Relaxed point defects in GaSi3Zn5Ir9 (Amm2)

Each is one defect in a periodic cell, named by the atoms that it adds and removes. Nearby atoms may have rearranged, and its site needn't be the most stable one. Unless it was free, the lattice is the bulk crystal's, which may come from another functional.

One interstitial H atom (Ga4HIr36Si12Zn20), relaxed in r2SCAN with the lattice free:
73
Lattice="5.9135 4.2467 0.0023 5.9183 -4.2535 -0.0026 14.7841 10.6058 -19.1312" pbc="T T T"
Ir 19.217 8.491 -19.125
Ir 22.175 8.469 -19.127
Ir 19.215 12.722 -19.12
Ir 22.171 12.736 -19.123
Zn 14.78 8.482 -17.027
Zn 17.737 8.486 -17.029
Zn 20.696 8.478 -17.03
Zn 17.734 12.724 -17.026
Ir 19.219 6.355 -16.89
Ir 22.173 10.602 -16.91
Ir 16.255 10.605 -16.792
Ir 19.215 10.604 -16.803
Si 14.794 6.354 -14.88
Si 17.739 6.353 -14.9
Si 20.678 6.353 -14.877
Ir 16.259 8.379 -14.857
Ir 19.219 8.415 -14.854
Ir 13.302 8.55 -14.855
Ir 22.172 8.571 -14.856
Si 17.741 10.603 -14.866
Ir 13.31 6.36 -12.851
Ir 16.253 10.598 -12.897
Zn 14.787 4.229 -12.761
Zn 11.818 8.479 -12.76
Zn 14.783 8.482 -12.759
Zn 17.735 8.483 -12.756
Ir 16.258 6.353 -12.661
Ir 19.224 6.357 -12.703
Ir 16.258 4.101 -10.68
Ir 13.306 4.304 -10.675
Si 14.736 6.366 -10.692
Si 17.766 6.359 -10.7
Ir 13.296 8.442 -10.672
Ir 16.254 8.561 -10.66
Si 8.882 6.351 -10.65
Si 11.815 6.355 -10.62
Ir 13.286 2.12 -8.751
Ir 16.259 6.307 -8.827
Ir 13.322 6.369 -8.679
Ir 10.34 6.353 -8.635
Zn 14.774 4.224 -8.403
Zn 8.822 4.266 -8.427
Zn 11.863 4.259 -8.429
Zn 11.829 8.479 -8.397
H 10.347 3.161 -7.47
Zn 8.84 2.088 -6.47
Zn 11.865 2.083 -6.485
Zn 14.757 2.121 -6.499
Zn 11.834 6.373 -6.486
Ir 10.346 -0.012 -6.232
Ir 7.401 4.229 -6.203
Ir 13.288 4.232 -6.206
Ir 10.342 4.286 -6.154
Si 8.876 -0.008 -4.253
Si 11.817 -0.007 -4.251
Ir 7.383 2.108 -4.253
Ir 10.347 2.111 -4.271
Ir 13.308 2.105 -4.257
Ir 4.429 2.157 -4.247
Si 8.85 4.243 -4.223
Si 11.839 4.238 -4.228
Ir 4.434 -0.003 -2.27
Ir 7.396 -0.009 -2.26
Ir 7.38 4.242 -2.254
Ir 10.345 0.004 -2.248
Zn 8.872 -2.133 -2.102
Zn 5.906 2.121 -2.1
Zn 8.867 2.123 -2.105
Zn 11.825 2.119 -2.105
Ga 2.951 0 0.001
Ga 5.909 -0.002 -0.005
Ga 8.869 -0.003 -0.006
Ga 11.827 -0.005 -0.002
